Relaxed crystal structures

CaTi2O4 (Cmcm), relaxed in HSE06:
{"group": "Cmcm", "cell": {"a": 3.084, "b": 9.968, "c": 9.968}, "sites": [["Ca", "4c", 0, 0.3858, 0.25], ["Ti", "8f", 0, 0.1319, 0.0674], ["O", "4c", 0, 0.0604, 0.25], ["O", "4b", 0, 0.5, 0], ["O", "8f", 0, 0.2281, 0.6066]]}

Ti2O3 (Ia-3), relaxed in r2SCAN+U:
{"group": "Ia-3", "cell": {"a": 9.601}, "sites": [["Ti", "8b", 0.25, 0.25, 0.25], ["Ti", "24d", 0.9685, 0, 0.25], ["O", "48e", 0.3907, 0.1558, 0.38]]}

CaTi2O4 (I41/a), relaxed in r2SCAN+U:
{"group": "I4_1/a", "origin": 2, "cell": {"a": 6.241, "c": 9.088}, "sites": [["Ca", "4a", 0, 0.25, 0.125], ["Ti", "8d", 0, 0, 0.5], ["O", "16f", 0.0133, 0.0343, 0.7319]]}

CaTi2O4 (Pnma), relaxed in r2SCAN+U:
{"group": "Pnma", "cell": {"a": 9.303, "b": 3.085, "c": 10.815}, "sites": [["Ca", "4c", 0.7556, 0.25, 0.6518], ["Ti", "4c", 0.4188, 0.25, 0.1058], ["Ti", "4c", 0.4316, 0.25, 0.6117], ["O", "4c", 0.2146, 0.25, 0.1671], ["O", "4c", 0.115, 0.25, 0.4721], ["O", "4c", 0.5193, 0.25, 0.778], ["O", "4c", 0.4145, 0.25, 0.4307]]}

Ca3Ti2O6 (C2/m), relaxed in r2SCAN+U:
{"group": "C2/m", "cell": {"a": 5.523, "b": 9.914, "c": 5.432, "beta": 108.87}, "sites": [["Ca", "2c", 0, 0, 0.5], ["Ca", "4h", 0, 0.3448, 0.5], ["Ti", "4g", 0, 0.1628, 0], ["O", "4i", 0.2143, 0, 0.2262], ["O", "8j", 0.2786, 0.3166, 0.23]]}

CaTi2O4 (Pmmn), relaxed in r2SCAN+U:
{"group": "Pmmn", "origin": 2, "cell": {"a": 11.077, "b": 6.039, "c": 5.236}, "sites": [["Ca", "2b", 0.25, 0.75, 0.6575], ["Ca", "2a", 0.25, 0.25, 1.0199], ["Ti", "4d", 0.5, 0.5, 0.5], ["Ti", "4f", 0.5154, 0.25, -0.0191], ["O", "4f", 0.4152, 0.25, 0.319], ["O", "4f", 0.6033, 0.25, 0.6597], ["O", "8g", 0.6053, 0.5043, 0.1677]]}

CaTi2O4 (I41/a), relaxed in r2SCANh:
{"group": "I4_1/a", "origin": 2, "cell": {"a": 6.21, "c": 9.052}, "sites": [["Ca", "4a", 0, 0.25, 0.125], ["Ti", "8d", 0, 0, 0.5], ["O", "16f", 0.0132, 0.0344, 0.7316]]}
